Relaxed structures from a DFT study of the aqueous cleavage of the Si-O bond of Si(OH)2-O in the ring Si(OH)2O(SiH2O)2 (a cluster model of strained SiO2) by OH⁻; 3 further explicit waters

They can include metastable forms and fragments. Learned potentials proposed many of the starting structures.

The reactants' complex (13 H, 9 O and 3 Si atoms, charge -1, singlet), relaxed in B3LYP-D4 in a continuum of water:
25
pbc="F F F"
O 1.001 1.543 0.446
Si 0.776 0.199 -0.473
O 0.784 -1.159 0.332
O -0.645 0.399 -1.33
Si -1.03 0.673 -2.897
O 0.387 0.739 -3.748
Si 1.96 0.577 -3.264
O 1.95 0.296 -1.65
O -0.017 1.207 2.95
O -2.478 0.212 2.16
O -1.576 -2.084 1.004
O 1.412 -1.173 2.884
H 0.629 1.5 1.366
H -0.67 -1.758 0.699
H -1.734 1.964 -3.035
H -1.854 -0.436 -3.422
H 2.685 1.83 -3.559
H 2.568 -0.567 -3.973
H -0.925 0.884 2.736
H -2.215 -0.649 1.739
H -3.066 -0.032 2.889
H -2.052 -2.311 0.192
H 1.236 -1.186 1.89
H 2.368 -1.049 2.974
H 0.505 0.381 3.089

The products' complex (13 H, 9 O and 3 Si atoms, charge -1, singlet), relaxed in B3LYP-D4 in a continuum of water:
25
pbc="F F F"
O -0.045 -2.583 0.259
Si -1.078 -1.707 -0.648
O -1.678 -2.768 -1.738
O -2.304 -1.12 0.264
Si -2.785 -0.043 1.401
O -1.995 1.377 1.245
Si -0.49 2.089 1.183
O 0.546 1.199 0.344
O -0.332 -0.468 -1.403
O 2.345 -0.585 -2.37
O 1.718 -0.922 1.428
O 2.807 1.784 -0.91
H 0.663 -2.057 0.725
H -2.411 -2.489 -2.305
H -2.516 -0.619 2.738
H -4.226 0.207 1.205
H -0.729 3.427 0.579
H -0.052 2.271 2.595
H 0.004 0.262 -0.767
H 1.402 -0.677 -2.123
H 2.606 0.249 -1.919
H 1.329 -0.073 1.059
H 2.601 -0.987 1.035
H 1.943 1.657 -0.422
H 2.676 2.575 -1.454

An intermediate (13 H, 9 O and 3 Si atoms, charge -1, singlet), relaxed in B3LYP-D4 in a continuum of water:
25
pbc="F F F"
O -2.191 -2.2 -0.516
Si -0.83 -1.258 -0.177
O 0.613 -1.831 0.509
O -1.432 -0.99 1.475
Si -1.66 0.221 2.511
O -1.499 1.656 1.686
Si -1.229 1.832 0.066
O -0.902 0.38 -0.586
O -0.173 -1.676 -1.774
O 2.667 1.583 -0.643
O 2.037 0.242 1.734
O 2.003 -0.302 -2.497
H -2.818 -2.192 0.222
H 1.232 -2.165 -0.157
H -3.026 0.174 3.087
H -0.67 0.222 3.614
H -0.084 2.75 -0.124
H -2.442 2.403 -0.563
H 1.169 -0.801 -2.253
H -0.825 -1.596 -2.483
H 2.392 0.928 -1.336
H 1.53 -0.522 1.384
H 2.04 2.316 -0.733
H 1.824 0.079 -3.37
H 2.276 0.748 0.925

An intermediate (13 H, 9 O and 3 Si atoms, charge -1, singlet), relaxed in B3LYP-D4 in a continuum of water:
25
pbc="F F F"
O 1.192 0.467 0.23
Si 0.318 -0.815 -0.304
O 0.599 -2.354 0.284
O -1.114 -0.479 -1.097
Si -1.628 -0.103 -2.599
O -0.337 -0.169 -3.626
Si 1.223 -0.618 -3.279
O 1.279 -1.069 -1.726
O -0.85 -0.727 1.321
O 0.57 -0.474 3.584
O 0.635 1.802 2.405
O -1.817 1.754 1.66
H 0.968 0.98 1.076
H 1.208 -2.845 -0.287
H -2.18 1.269 -2.614
H -2.648 -1.08 -3.036
H 2.101 0.545 -3.55
H 1.596 -1.747 -4.161
H -0.337 -0.786 2.176
H 1.441 -0.896 3.537
H 0.705 0.476 3.225
H 1.185 2.568 2.614
H -0.857 1.934 1.967
H -1.915 2.224 0.819
H -1.336 0.144 1.381
